Relaxed structures from a DFT study of an O vacancy holding one H in amorphous InGaZnO4

They can include metastable forms and reference structures, such as a clean host or a free molecule. Learned potentials proposed many of the starting structures, and made any amorphous part.

A periodic cell (Ga24HIn24O95Zn24, charge +1), relaxed in r2SCAN:
168
Lattice="12.9318 0 0 0 12.9318 0 0 0 12.9318" pbc="T T T"
O 10.564 7.917 0.048
O 11.174 1.665 0.073
In 7.779 3.452 0.113
In 6.564 7.047 0.299
Zn 11.131 6.126 0.381
O 0.124 6.466 0.399
O 2.514 1.431 0.465
O 8.013 1.379 0.496
Ga 3.403 5.29 0.592
O 1.551 11.849 0.601
O 7.865 5.491 0.672
Ga 1.48 2.925 0.751
O 5.098 0.848 0.86
O 1.007 9.31 1.173
In 5.486 10.14 1.163
Ga 0.049 10.941 1.204
O 4.976 5.881 1.255
In 11.069 3.302 1.454
Ga 8.615 11.506 1.612
O 2.349 4.263 1.731
Ga 0.577 7.639 1.721
Zn 10.394 8.596 1.83
Zn 2.652 12.841 1.782
O 0.086 2.685 1.911
O 6.639 8.533 1.85
O 8.985 3.333 1.963
O 6.821 11.639 2.064
O 10.861 5.361 2.199
O 4.027 11.257 2.311
In 8.766 5.4 2.547
O 1.973 6.699 2.459
O 9.437 10.116 2.489
O 9.609 12.816 2.484
In 8.448 1.504 2.789
In 5.315 0.072 2.919
O 12.149 8.125 2.905
O 12.477 11.071 2.936
Zn 5.38 5.456 3.022
O 9.308 7.412 3.116
O 6.464 1.771 3.222
Ga 1.504 4.979 3.256
O 3.127 0.754 3.404
In 7.878 8.927 3.545
Zn 10.744 11.636 3.548
Ga 0.023 2.364 3.75
O 11.152 2.732 3.763
O 7.127 5.036 3.805
Zn 3.289 2.583 3.934
Ga 2.889 7.376 3.925
O 2.338 9.084 3.909
Zn 0.336 9.598 3.909
In 11.149 6.549 3.977
Ga 3.629 10.449 3.952
O 4.588 3.923 4.092
O 1.539 3.326 4.16
O 12.847 5.374 4.233
O 4.656 6.921 4.175
O 5.24 9.67 4.381
O 0.278 0.745 4.527
In 6.455 3.143 4.775
O 8.556 2.258 4.941
O 9.505 5.155 4.921
O 2.368 5.809 4.859
Ga 1.989 0.257 5.04
O 5.384 12.464 4.983
Ga 10.075 3.323 5.092
O 2.625 11.472 5.073
O 8.194 10.141 5.196
O 7.168 7.577 5.273
O 10.606 12.022 5.412
Zn 4.24 5.341 5.52
Ga 7.644 5.777 5.547
Ga 5.366 8.186 5.488
Zn 6.476 11.002 5.59
O 0.183 9.548 5.817
O 3.07 1.539 5.926
Ga 0.823 5.316 5.862
O 11.394 7.022 6.018
Zn 12.111 12.924 6.093
O 6.148 4.857 6.253
Zn 1.562 10.704 6.523
Ga 9.407 11.088 6.472
Zn 8.113 1.246 6.575
O 6.293 2.145 6.646
In 4.845 0.602 6.652
O 0.575 3.736 6.72
O 4.131 7.554 6.744
O 7.78 12.226 6.742
O 10.527 3.47 6.844
Ga 12.65 8.12 6.786
O 0.959 12.589 6.79
O 6.03 9.49 6.963
In 10.347 5.575 7.11
O 3.459 4.652 7.194
O 0.982 6.655 7.153
In 7.971 8.465 7.157
O 9.804 9.366 7.23
O 8.409 6.203 7.261
In 2.364 2.846 7.395
Zn 2.88 6.469 7.893
In 5.327 3.848 7.964
O 11.822 1.017 8.06
In 4.29 9.157 8.136
O 2.53 10.217 8.076
O 10.009 11.684 8.223
In 12.143 3.198 8.278
O 4.236 2.035 8.381
O 5.227 12.42 8.426
O 8.63 1.255 8.537
O 12.521 8.455 8.603
O 11.525 5.216 8.727
In 0.679 0.07 8.846
Zn 10.92 9.936 8.814
In 7.369 12.298 8.803
Ga 10.282 0.412 8.936
Zn 12.87 6.52 8.991
O 1.23 2.625 9.122
O 7.369 7.816 9.056
Zn 7.817 5.941 9.272
O 2.927 7.782 9.368
H 2.351 12.917 9.44
O 6.739 4.216 9.481
O 12.706 11.126 9.524
In 1.267 9.574 9.602
Ga 4.812 0.823 9.674
O 4.012 4.501 9.782
Zn 7.721 2.407 9.882
O 7.724 10.695 9.979
O 5.133 9.237 10.082
O 11.247 2.905 10.178
O 0.976 5.66 10.334
Ga 6.977 9.065 10.329
O 6.587 0.792 10.404
O 9.358 5.938 10.462
In 2.132 3.908 10.577
O 10.31 9.362 10.618
O 10.209 12.802 10.726
Ga 10.17 4.32 10.885
O 0.168 0.583 11.036
Ga 5.415 4.494 10.954
In 4.085 7.569 11.093
O 2.468 10.855 11.112
O 3.838 0.999 11.194
Zn 4.359 10.612 11.242
Zn 9.268 10.911 11.158
Zn 11.936 11.913 11.185
O 8.754 3.166 11.251
Zn 9.364 7.683 11.347
O 5.668 6.263 11.428
O 0.67 8.536 11.362
Ga 12.208 2.175 11.579
In 2.053 12.906 11.735
Ga 1.024 6.756 11.775
O 7.594 8.378 11.916
Zn 11.783 9.084 11.915
O 0.725 3.231 12.038
O 5.879 3.149 12.139
O 2.76 6.534 12.343
O 5.743 11.213 12.307
O 3.404 3.78 12.364
Zn 9.642 0.693 12.489
O 10.929 4.436 12.545
In 6.656 0.067 12.556
Ga 4.278 2.108 12.716
O 4.111 9.046 12.726
O 8.646 11.827 12.736
Zn 2.268 9.74 12.775
O 11.783 10.857 12.77

A periodic cell (Ga24HIn24O95Zn24, charge +1), relaxed in HSE06:
168
Lattice="12.9318 0 0 0 12.9318 0 0 0 12.9318" pbc="T T T"
O 10.571 7.909 0.045
O 11.164 1.676 0.052
In 7.765 3.45 0.116
In 6.563 7.041 0.311
Zn 11.161 6.124 0.407
O 0.137 6.5 0.395
O 2.504 1.446 0.462
O 7.997 1.385 0.49
Ga 3.405 5.297 0.592
O 1.566 11.859 0.608
Ga 1.47 2.939 0.75
O 7.838 5.476 0.7
O 5.079 0.865 0.871
O 1.016 9.322 1.171
In 5.488 10.151 1.157
Ga 0.063 10.952 1.205
O 4.968 5.888 1.268
In 11.062 3.293 1.45
Ga 8.6 11.511 1.601
O 2.325 4.287 1.719
Ga 0.59 7.657 1.725
O 6.637 8.547 1.843
Zn 10.391 8.59 1.829
Zn 2.686 12.863 1.775
O 0.073 2.677 1.9
O 8.985 3.324 1.957
O 6.809 11.659 2.042
O 10.854 5.352 2.215
O 4.043 11.254 2.321
O 1.964 6.707 2.475
O 9.417 10.112 2.461
O 9.584 12.818 2.476
In 8.769 5.387 2.552
In 8.444 1.508 2.786
In 5.32 0.067 2.94
O 12.147 8.118 2.898
O 12.465 11.065 2.925
Zn 5.383 5.445 3.031
O 9.304 7.402 3.115
O 6.476 1.752 3.241
Ga 1.496 4.987 3.256
O 3.145 0.751 3.421
In 7.888 8.918 3.538
Zn 10.723 11.629 3.526
Ga 0.02 2.353 3.736
O 11.154 2.728 3.762
O 7.136 5.023 3.81
Ga 2.892 7.369 3.934
O 2.342 9.075 3.903
Zn 0.329 9.599 3.907
Zn 3.276 2.582 3.957
In 11.153 6.548 3.972
Ga 3.623 10.441 3.95
O 1.527 3.326 4.136
O 4.602 3.903 4.103
O 12.851 5.385 4.241
O 4.654 6.912 4.185
O 5.223 9.664 4.402
O 0.288 0.745 4.522
In 6.465 3.134 4.778
O 8.561 2.248 4.944
O 9.506 5.147 4.919
O 2.371 5.798 4.857
Ga 1.986 0.247 5.049
O 5.396 12.472 5.001
Ga 10.076 3.314 5.088
O 2.628 11.468 5.07
O 8.182 10.151 5.157
O 7.168 7.568 5.28
O 10.589 12.003 5.391
Zn 4.245 5.326 5.519
Ga 7.649 5.768 5.548
Ga 5.367 8.18 5.491
Zn 6.469 10.987 5.596
O 0.204 9.523 5.812
Ga 0.833 5.297 5.862
O 3.049 1.525 5.959
O 11.388 7.03 6.003
Zn 12.103 12.892 6.065
O 6.164 4.838 6.256
Zn 1.577 10.688 6.523
Ga 9.4 11.07 6.464
Zn 8.1 1.218 6.574
O 6.293 2.133 6.635
In 4.837 0.614 6.65
O 0.593 3.721 6.717
O 4.135 7.549 6.745
O 10.547 3.474 6.829
Ga 12.664 8.101 6.776
O 7.788 12.195 6.777
O 0.933 12.555 6.78
O 6.027 9.466 6.974
In 10.358 5.57 7.08
O 0.986 6.643 7.144
O 3.474 4.645 7.199
In 7.949 8.439 7.165
O 9.753 9.353 7.224
O 8.425 6.189 7.256
In 2.371 2.852 7.422
Zn 2.884 6.467 7.891
In 5.331 3.856 7.965
O 11.831 1.032 8.089
In 4.291 9.128 8.144
O 2.538 10.183 8.081
O 10.104 11.664 8.173
In 12.15 3.208 8.279
O 4.25 2.058 8.381
O 5.211 12.451 8.425
O 8.625 1.214 8.548
O 12.529 8.464 8.584
O 11.545 5.226 8.675
In 0.663 0.043 8.83
Zn 10.907 9.902 8.8
In 7.322 12.302 8.815
Ga 10.286 0.378 8.919
Zn 12.873 6.524 8.99
O 1.236 2.694 9.135
O 7.367 7.799 9.058
Zn 7.843 5.928 9.267
H 2.341 0.053 9.381
O 2.956 7.769 9.38
O 6.732 4.212 9.48
O 12.736 11.131 9.543
In 1.27 9.589 9.606
Ga 4.8 0.848 9.677
O 4.007 4.503 9.793
Zn 7.723 2.393 9.889
O 7.721 10.69 9.955
O 5.142 9.236 10.077
O 11.26 2.948 10.186
Ga 6.983 9.055 10.321
O 6.567 0.793 10.412
O 0.978 5.691 10.35
O 9.375 5.928 10.466
In 2.124 3.943 10.59
O 10.306 9.365 10.618
O 10.211 12.787 10.712
Ga 10.161 4.314 10.916
O 0.18 0.596 11.038
Ga 5.412 4.501 10.952
In 4.094 7.58 11.106
O 2.48 10.894 11.109
Zn 9.258 10.922 11.144
O 3.823 1.002 11.194
Zn 4.37 10.613 11.229
Zn 11.946 11.93 11.187
O 8.741 3.169 11.262
O 0.675 8.557 11.349
Zn 9.367 7.68 11.358
O 5.652 6.264 11.453
Ga 12.216 2.187 11.571
In 2.045 12.922 11.744
Ga 1.041 6.79 11.779
O 7.582 8.359 11.908
Zn 11.778 9.097 11.917
O 0.722 3.245 12.041
O 5.867 3.166 12.148
O 5.731 11.234 12.318
O 3.395 3.789 12.371
O 2.769 6.551 12.351
Zn 9.634 0.694 12.48
In 6.636 0.076 12.583
O 10.911 4.44 12.572
Ga 4.266 2.116 12.712
O 4.113 9.065 12.717
O 8.636 11.837 12.731
Zn 2.281 9.784 12.783
O 11.806 10.868 12.768

A periodic cell (Ga24HIn24O95Zn24, net moment 1 μB), relaxed in r2SCAN:
168
Lattice="12.9318 0 0 0 12.9318 0 0 0 12.9318" pbc="T T T"
O 10.55 7.868 0.027
O 11.139 1.643 0.103
In 7.766 3.524 0.117
O 4.384 8.784 0.235
Zn 2.649 9.707 0.242
O 0.119 6.218 0.331
Zn 11.093 6.088 0.384
In 6.387 7.136 0.375
O 2.462 1.413 0.481
O 7.977 1.426 0.489
O 1.72 11.637 0.533
Ga 3.286 5.389 0.702
O 7.782 5.571 0.691
O 5.045 0.936 0.836
Ga 1.463 2.93 0.809
O 0.959 9.11 0.877
Ga 0.111 10.783 1.049
In 5.624 10.198 1.182
O 4.922 5.834 1.32
In 11.037 3.28 1.496
Ga 0.579 7.487 1.573
Ga 8.688 11.566 1.598
Zn 2.68 12.819 1.732
Zn 10.445 8.613 1.782
O 2.356 4.2 1.856
O 6.785 8.613 1.91
O 6.857 11.819 1.942
O 0.058 2.672 1.964
O 8.947 3.366 1.982
O 10.844 5.339 2.22
O 4.077 11.309 2.297
O 1.986 6.623 2.396
O 9.536 10.167 2.434
In 8.729 5.451 2.542
O 9.641 12.874 2.503
In 8.42 1.528 2.8
O 12.209 8.057 2.799
O 12.537 11.02 2.779
In 5.285 0.141 2.936
Zn 5.322 5.399 3.09
O 9.379 7.436 3.105
O 6.438 1.832 3.236
O 3.089 0.771 3.376
Ga 1.502 4.948 3.359
Zn 10.842 11.655 3.5
In 8.005 8.962 3.57
O 2.366 9.096 3.674
Ga 12.926 2.347 3.805
O 11.129 2.744 3.822
O 7.115 5.056 3.834
Ga 2.918 7.386 3.816
Zn 0.368 9.555 3.799
Zn 3.279 2.602 3.948
Ga 3.625 10.464 3.908
In 11.173 6.546 3.963
O 4.681 6.998 4.064
O 4.539 3.959 4.241
O 1.508 3.293 4.27
O 12.862 5.392 4.322
O 5.239 9.743 4.372
O 0.246 0.71 4.561
In 6.431 3.183 4.826
O 2.371 5.884 4.871
Ga 1.974 0.227 5.003
O 8.535 2.265 4.987
O 9.485 5.175 4.953
O 8.177 10.363 5.037
O 2.591 11.441 5.04
O 5.38 12.525 4.995
Ga 10.045 3.35 5.144
O 7.233 7.625 5.268
Ga 5.414 8.222 5.403
O 10.645 11.984 5.372
Ga 7.658 5.805 5.571
Zn 6.436 11.023 5.601
Zn 4.211 5.576 5.723
O 0.263 9.515 5.695
O 3.054 1.487 5.898
Ga 0.864 5.414 5.964
O 11.311 7.109 5.978
Zn 12.103 12.873 6.177
O 6.163 4.884 6.297
Ga 9.366 11.106 6.414
Zn 8.088 1.241 6.615
O 4.325 7.405 6.644
Zn 1.581 10.671 6.55
In 4.824 0.608 6.685
O 6.286 2.153 6.692
Ga 12.655 8.14 6.712
O 0.56 3.816 6.806
O 7.744 12.229 6.816
O 0.98 12.557 6.849
O 10.52 3.534 6.893
O 6.002 9.508 6.966
In 10.373 5.647 7.136
O 9.635 9.381 7.171
In 2.31 2.803 7.307
O 3.393 4.612 7.264
O 8.406 6.225 7.31
O 0.871 6.708 7.254
In 7.856 8.442 7.258
In 5.319 3.839 7.963
O 11.8 1.033 8.068
In 4.252 8.879 8.125
O 2.521 10.028 8.056
O 10.148 11.664 8.126
O 4.183 2.051 8.324
In 12.131 3.228 8.321
O 12.374 8.626 8.451
O 5.128 12.48 8.515
O 8.59 1.216 8.594
Zn 2.781 5.861 8.701
Zn 10.807 9.866 8.743
O 11.494 5.273 8.813
In 0.695 0.097 8.895
Ga 10.266 0.369 8.916
In 7.245 12.317 8.861
O 1.229 2.381 9.057
Zn 12.768 6.66 9.121
O 7.271 7.804 9.142
Zn 7.797 5.942 9.285
O 3.011 7.606 9.378
O 6.699 4.248 9.513
In 1.22 9.417 9.591
O 12.87 11.133 9.628
Ga 4.735 0.946 9.718
H 2.355 12.654 9.661
O 3.987 4.458 9.798
Zn 7.655 2.422 9.908
O 7.717 10.712 9.983
O 1.245 5.373 10.115
O 5.086 9.357 10.07
O 11.277 2.92 10.22
Ga 6.895 9.108 10.386
O 6.484 0.85 10.464
O 9.29 5.915 10.524
In 2.236 3.492 10.618
O 10.214 9.322 10.568
O 10.234 12.79 10.713
O 0.206 7.869 10.844
Ga 10.143 4.305 10.892
Ga 5.382 4.651 10.983
Zn 4.2 10.864 11.022
O 0.213 0.586 11.113
O 3.639 1.573 11.06
In 3.942 7.852 11.241
O 2.595 9.768 11.199
Zn 9.279 10.903 11.16
Zn 11.972 11.905 11.18
O 8.754 3.106 11.266
Zn 9.244 7.67 11.411
O 5.515 6.406 11.461
Ga 12.201 2.146 11.632
Ga 1.01 6.404 11.658
In 2.184 12.927 11.728
Zn 11.751 8.931 11.761
O 7.519 8.437 11.976
O 0.697 3.234 12.086
O 5.849 3.305 12.17
O 5.558 11.276 12.275
Zn 9.573 0.785 12.396
O 2.659 6.633 12.421
O 3.317 3.867 12.483
In 6.625 0.049 12.634
O 10.827 4.393 12.584
O 11.814 10.704 12.65
O 8.638 11.855 12.713
Ga 4.285 2.266 12.76

A periodic cell (Ga24HIn24O95Zn24, net moment 1 μB), relaxed in HSE06:
168
Lattice="12.9318 0 0 0 12.9318 0 0 0 12.9318" pbc="T T T"
O 10.549 7.86 0.02
O 11.13 1.654 0.087
In 7.755 3.513 0.122
O 4.383 8.803 0.225
Zn 2.639 9.719 0.221
O 0.126 6.266 0.312
Zn 11.116 6.086 0.4
In 6.39 7.127 0.377
O 2.46 1.425 0.486
O 7.963 1.422 0.484
O 1.718 11.654 0.541
Ga 3.292 5.388 0.691
O 7.763 5.552 0.705
Ga 1.459 2.938 0.81
O 5.041 0.947 0.852
O 0.975 9.13 0.917
Ga 0.118 10.795 1.051
In 5.61 10.199 1.187
O 4.914 5.846 1.327
In 11.032 3.275 1.492
Ga 0.581 7.503 1.581
Ga 8.662 11.56 1.602
Zn 2.695 12.834 1.737
O 2.318 4.238 1.839
Zn 10.43 8.607 1.777
O 0.045 2.655 1.947
O 6.775 8.618 1.904
O 6.839 11.814 1.944
O 8.946 3.353 1.974
O 10.834 5.332 2.229
O 4.082 11.305 2.319
O 1.961 6.64 2.43
O 9.51 10.159 2.42
In 8.729 5.438 2.536
O 9.613 12.872 2.495
In 8.417 1.53 2.798
O 12.193 8.054 2.792
O 12.519 11.021 2.77
In 5.283 0.129 2.958
Zn 5.318 5.399 3.096
O 9.363 7.424 3.097
O 6.45 1.801 3.26
O 3.105 0.767 3.396
Ga 1.488 4.96 3.363
Zn 10.826 11.662 3.489
In 8.001 8.951 3.56
O 2.362 9.093 3.715
Ga 12.921 2.331 3.784
O 11.129 2.74 3.811
O 7.122 5.044 3.825
Ga 2.908 7.383 3.839
Zn 0.356 9.56 3.795
Ga 3.617 10.461 3.924
Zn 3.262 2.601 3.978
In 11.167 6.549 3.955
O 4.668 6.99 4.074
O 1.489 3.295 4.241
O 4.551 3.942 4.241
O 12.856 5.41 4.333
O 5.222 9.733 4.391
O 0.25 0.711 4.561
In 6.438 3.179 4.817
O 9.483 5.166 4.944
O 2.371 5.869 4.88
Ga 1.965 0.223 5.029
O 8.542 2.262 4.986
O 8.166 10.351 5.018
O 5.382 12.522 5.014
Ga 10.048 3.347 5.132
O 2.598 11.447 5.056
O 7.23 7.612 5.264
Ga 5.414 8.211 5.405
O 10.625 11.985 5.362
Ga 7.668 5.796 5.561
Zn 6.431 11.004 5.606
Zn 4.215 5.571 5.728
O 0.231 9.536 5.689
O 3.037 1.488 5.927
Ga 0.86 5.423 5.967
O 11.272 7.136 5.956
Zn 12.091 12.856 6.177
O 6.19 4.861 6.289
Ga 9.356 11.099 6.404
Zn 8.079 1.222 6.608
O 4.341 7.395 6.648
Zn 1.574 10.662 6.551
In 4.817 0.615 6.682
O 6.285 2.143 6.672
Ga 12.617 8.161 6.697
O 0.597 3.831 6.821
O 7.751 12.211 6.829
O 0.964 12.549 6.846
O 10.551 3.545 6.868
O 6.002 9.484 6.973
In 10.385 5.649 7.109
O 0.836 6.744 7.215
In 7.842 8.419 7.248
O 9.593 9.383 7.169
In 2.332 2.82 7.336
O 3.441 4.601 7.283
O 8.422 6.215 7.297
In 5.352 3.82 7.946
O 2.516 9.982 8.046
O 11.805 1.046 8.093
In 4.252 8.857 8.127
O 10.188 11.655 8.099
O 4.207 2.059 8.322
In 12.137 3.245 8.315
O 12.369 8.655 8.438
O 5.129 12.497 8.503
O 8.589 1.186 8.601
Zn 10.769 9.837 8.732
O 11.528 5.292 8.755
Zn 2.859 5.823 8.762
In 0.711 0.117 8.887
Ga 10.273 0.345 8.911
In 7.226 12.315 8.86
O 1.235 2.415 9.065
Zn 12.808 6.668 9.087
O 7.297 7.798 9.138
Zn 7.823 5.933 9.273
O 3.072 7.577 9.386
O 6.694 4.244 9.504
In 1.215 9.444 9.589
O -0.001 11.17 9.647
H 2.392 12.741 9.589
Ga 4.722 0.949 9.718
O 3.986 4.425 9.823
Zn 7.66 2.398 9.922
O 7.703 10.718 9.978
O 1.265 5.389 10.127
O 5.1 9.351 10.061
O 11.289 2.962 10.222
Ga 6.903 9.1 10.373
O 6.469 0.842 10.465
O 9.314 5.907 10.512
In 2.225 3.499 10.639
O 10.204 9.327 10.569
O 10.24 12.774 10.709
O 0.22 7.893 10.822
Ga 10.135 4.301 10.92
Ga 5.392 4.646 10.979
Zn 4.212 10.851 11.021
O 0.225 0.607 11.114
O 3.639 1.575 11.065
In 3.959 7.858 11.249
O 2.607 9.745 11.184
Zn 9.266 10.915 11.152
Zn 11.992 11.918 11.177
O 8.734 3.125 11.271
Zn 9.245 7.666 11.409
O 5.508 6.394 11.477
Ga 12.2 2.158 11.625
Ga 1.028 6.442 11.647
In 2.178 0.013 11.736
Zn 11.743 8.934 11.755
O 7.508 8.414 11.962
O 0.695 3.238 12.09
O 5.844 3.312 12.182
O 5.547 11.287 12.297
Zn 9.577 0.753 12.422
O 2.67 6.642 12.423
O 3.309 3.857 12.498
O 10.821 4.395 12.604
O 11.841 10.705 12.64
In 6.606 0.05 12.653
O 8.627 11.855 12.721
Ga 4.282 2.264 12.76

A periodic cell (Ga24HIn24O95Zn24, charge -1), relaxed in r2SCAN:
168
Lattice="12.9318 0 0 0 12.9318 0 0 0 12.9318" pbc="T T T"
O 10.537 7.875 0.036
O 11.181 1.637 0.07
In 7.805 3.521 0.086
O 0.09 6.197 0.337
O 4.379 8.762 0.314
Zn 2.639 9.703 0.312
O 7.994 1.409 0.444
Zn 11.063 6.088 0.389
In 6.372 7.139 0.394
O 2.498 1.425 0.497
O 1.687 11.612 0.648
Ga 3.289 5.398 0.707
O 7.774 5.568 0.693
O 5.074 0.926 0.784
Ga 1.464 2.91 0.823
O 0.915 9.085 0.878
Ga 0.08 10.766 1.069
In 5.647 10.194 1.187
O 4.917 5.841 1.352
In 11.039 3.268 1.481
Ga 0.554 7.465 1.578
Ga 8.693 11.56 1.579
O 2.342 4.209 1.841
Zn 10.438 8.6 1.802
Zn 2.602 12.835 1.784
O 6.798 8.602 1.93
O 0.05 2.656 1.967
O 8.948 3.349 1.972
O 6.877 11.826 1.952
O 10.833 5.329 2.231
O 4.096 11.313 2.292
O 1.976 6.627 2.403
O 9.526 10.162 2.432
In 8.719 5.437 2.539
O 9.651 12.878 2.473
In 8.399 1.508 2.769
O 12.191 8.032 2.814
O 12.489 10.978 2.798
In 5.274 0.152 2.897
Zn 5.312 5.387 3.114
O 9.37 7.423 3.123
O 6.427 1.851 3.206
O 3.094 0.762 3.394
Ga 1.503 4.952 3.353
Zn 10.812 11.646 3.501
In 8.002 8.958 3.586
O 2.373 9.104 3.653
Ga 12.919 2.352 3.812
O 11.127 2.765 3.829
O 7.114 5.054 3.845
Ga 2.918 7.393 3.81
Zn 0.361 9.528 3.796
Ga 3.634 10.472 3.896
Zn 3.269 2.582 3.986
In 11.159 6.527 3.983
O 4.678 7.001 4.082
O 1.505 3.3 4.253
O 4.536 3.943 4.258
O 12.866 5.402 4.322
O 5.242 9.748 4.382
O 0.219 0.704 4.534
In 6.438 3.173 4.826
O 2.373 5.891 4.871
O 8.534 2.243 4.979
O 9.471 5.167 4.984
O 8.173 10.373 5.029
O 5.414 12.558 4.968
Ga 1.918 0.193 5.055
O 2.618 11.432 5.053
Ga 10.034 3.336 5.156
O 7.228 7.628 5.288
Ga 5.41 8.233 5.42
O 10.599 11.998 5.359
Ga 7.648 5.809 5.588
Zn 6.437 11.043 5.599
Zn 4.208 5.591 5.737
O 0.281 9.465 5.688
O 3.006 1.483 5.904
Ga 0.87 5.4 5.964
O 11.3 7.092 6.001
Zn 12.055 12.855 6.188
O 6.156 4.885 6.304
Ga 9.354 11.098 6.421
Zn 1.588 10.632 6.546
In 4.809 0.636 6.647
Zn 8.092 1.226 6.628
O 6.307 2.152 6.685
O 4.341 7.415 6.672
Ga 12.658 8.114 6.727
O 0.544 3.791 6.764
O 7.762 12.213 6.834
O 0.926 12.497 6.772
O 10.5 3.518 6.91
O 6.004 9.527 6.972
In 10.349 5.634 7.157
O 9.607 9.365 7.169
In 2.311 2.815 7.334
O 3.376 4.631 7.26
O 8.386 6.233 7.339
O 0.866 6.683 7.269
In 7.825 8.438 7.301
In 5.311 3.86 7.981
O 11.835 1.023 8.074
O 2.526 10.01 8.055
O 10.238 11.639 8.095
In 4.275 8.899 8.158
O 4.194 2.081 8.287
In 12.139 3.225 8.322
O 5.119 12.475 8.431
O 12.384 8.634 8.458
O 8.601 1.177 8.618
Zn 2.782 5.878 8.711
Zn 10.782 9.816 8.725
O 11.483 5.265 8.824
In 0.805 0.111 8.854
Ga 10.296 0.339 8.911
In 7.194 12.327 8.869
H 2.589 0.128 9.02
O 1.192 2.488 9.068
Zn 12.762 6.651 9.143
O 7.222 7.827 9.188
Zn 7.763 5.96 9.325
O 3.025 7.616 9.388
O 6.688 4.26 9.529
In 1.267 9.389 9.623
Ga 4.571 0.866 9.674
O 0.107 11.174 9.65
O 3.987 4.504 9.783
Zn 7.585 2.391 9.923
O 7.758 10.713 9.947
O 1.244 5.393 10.131
O 5.057 9.438 10.102
O 11.311 2.923 10.238
O 6.392 0.826 10.43
Ga 6.859 9.169 10.432
O 9.288 5.916 10.525
In 2.251 3.509 10.633
O 10.224 9.303 10.559
O 10.31 12.761 10.707
O 0.179 7.853 10.85
Ga 10.145 4.292 10.874
O 3.616 1.714 11.013
Ga 5.35 4.66 11.01
O 0.344 0.587 11.096
Zn 9.325 10.914 11.132
Zn 4.111 10.977 11.077
O 8.752 3.089 11.215
Zn 12.086 11.918 11.168
In 3.933 7.89 11.277
O 2.592 9.645 11.279
Zn 9.228 7.675 11.414
O 5.492 6.418 11.489
Ga 12.274 2.114 11.605
Ga 1.005 6.408 11.677
Zn 11.751 8.934 11.774
In 2.331 12.846 11.752
O 7.51 8.442 11.989
O 0.707 3.265 12.11
O 5.883 3.31 12.164
O 5.667 11.176 12.257
Zn 9.614 0.76 12.39
O 2.644 6.646 12.448
O 3.381 3.914 12.47
In 6.63 0.019 12.584
O 10.728 4.4 12.606
O 11.818 10.719 12.633
Ga 4.303 2.274 12.731
O 8.673 11.846 12.694
